Relaxed crystal structures

Ba2NiF6 (I4/mmm), relaxed in r2SCAN:
{"group": "I4/mmm", "cell": {"a": 4.071, "c": 16.131}, "sites": [["Ni", "2a", 0, 0, 0], ["Ba", "4e", 0, 0, 0.3502], ["F", "4c", 0, 0.5, 0], ["F", "4e", 0, 0, 0.1199], ["F", "4d", 0, 0.5, 0.25]]}

Ba2CuF6 (Cmce), relaxed in r2SCAN:
{"group": "Cmce", "cell": {"a": 15.467, "b": 5.909, "c": 5.909}, "sites": [["Cu", "4a", 0, 0, 0], ["Ba", "8d", 0.3512, 0, 0], ["F", "8d", 0.1212, 0, 0], ["F", "8f", 0, 0.2312, 0.2314], ["F", "8e", 0.25, 0.2501, 0.25]]}

Ba3Ru2As2F4 (I4/mmm), relaxed in r2SCAN:
{"group": "I4/mmm", "cell": {"a": 4.23, "c": 24.925}, "sites": [["Ba", "2a", 0, 0, 0], ["Ba", "4e", 0, 0, 0.3731], ["F", "8g", 0, 0.5, 0.0639], ["As", "4e", 0, 0, 0.201], ["Ru", "4d", 0, 0.5, 0.25]]}

Ba2Zn2Pt2F3 (P4/nmm), relaxed in r2SCAN:
{"group": "P4/nmm", "origin": 1, "cell": {"a": 4.208, "c": 19.493}, "sites": [["F", "2a", 0, 0, 0], ["Ba", "2c", 0, 0.5, 0.0826], ["F", "4f", 0, 0, 0.1647], ["Ba", "2c", 0, 0.5, 0.7538], ["Pt", "2c", 0, 0.5, 0.3442], ["Zn", "4f", 0, 0, 0.4151], ["Pt", "2c", 0, 0.5, 0.502]]}

PtZn (Pm-3m), no spin, relaxed in r2SCAN:
{"group": "Pm-3m", "cell": {"a": 3.046}, "sites": [["Pt", "1a", 0, 0, 0], ["Zn", "1b", 0.5, 0.5, 0.5]]}

Ba2Ga2Rh2F3 (P4/nmm), relaxed in r2SCAN:
{"group": "P4/nmm", "origin": 1, "cell": {"a": 4.316, "c": 18.344}, "sites": [["F", "2a", 0, 0, 0], ["Ba", "2c", 0, 0.5, 0.0856], ["F", "4f", 0, 0, 0.1708], ["Ba", "2c", 0, 0.5, 0.7451], ["Ga", "2c", 0, 0.5, 0.3551], ["Rh", "4f", 0, 0, 0.4203], ["Ga", "2c", 0, 0.5, 0.5097]]}

Ba3Co2Si2F4 (I4/mmm), relaxed in r2SCAN:
{"group": "I4/mmm", "cell": {"a": 4.216, "c": 24.365}, "sites": [["Ba", "2a", 0, 0, 0], ["Ba", "4e", 0, 0, 0.3695], ["F", "8g", 0, 0.5, 0.0656], ["Si", "4e", 0, 0, 0.2154], ["Co", "4d", 0, 0.5, 0.25]]}

Ba3Co2Si2F4 (I4/mmm), no spin, relaxed in r2SCAN:
{"group": "I4/mmm", "cell": {"a": 4.087, "c": 25.37}, "sites": [["Ba", "2a", 0, 0, 0], ["Ba", "4e", 0, 0, 0.3707], ["F", "8g", 0, 0.5, 0.0649], ["Si", "4e", 0, 0, 0.2104], ["Co", "4d", 0, 0.5, 0.25]]}

LiBa2CuF6 (Fm-3m), relaxed in r2SCAN:
{"group": "Fm-3m", "cell": {"a": 8.158}, "sites": [["Ba", "8c", 0.25, 0.25, 0.25], ["Cu", "4a", 0, 0, 0], ["Li", "4b", 0.5, 0.5, 0.5], ["F", "24e", 0.262, 0, 0]]}

Ba2ZnF6 (Cmce), relaxed in r2SCAN:
{"group": "Cmce", "cell": {"a": 16.203, "b": 5.787, "c": 5.788}, "sites": [["Zn", "4a", 0, 0, 0], ["Ba", "8d", 0.3491, 0, 0], ["F", "8d", 0.1192, 0, 0], ["F", "8f", 0, 0.197, 0.303], ["F", "8e", 0.25, 0.2515, 0.25]]}

Ba2Co2Al2F3 (P4/nmm), relaxed in r2SCAN:
{"group": "P4/nmm", "origin": 1, "cell": {"a": 4.199, "c": 18.79}, "sites": [["F", "2a", 0, 0, 0], ["Ba", "2c", 0, 0.5, 0.0858], ["F", "4f", 0, 0, 0.1713], ["Ba", "2c", 0, 0.5, 0.7441], ["Al", "2c", 0, 0.5, 0.3651], ["Co", "4f", 0, 0, 0.426], ["Al", "2c", 0, 0.5, 0.507]]}

Ba2Co2Al2F3 (P4/nmm), no spin, relaxed in r2SCAN:
{"group": "P4/nmm", "origin": 1, "cell": {"a": 4.175, "c": 18.676}, "sites": [["F", "2a", 0, 0, 0], ["Ba", "2c", 0, 0.5, 0.0868], ["F", "4f", 0, 0, 0.1733], ["Ba", "2c", 0, 0.5, 0.7409], ["Al", "2c", 0, 0.5, 0.3675], ["Co", "4f", 0, 0, 0.4265], ["Al", "2c", 0, 0.5, 0.5084]]}
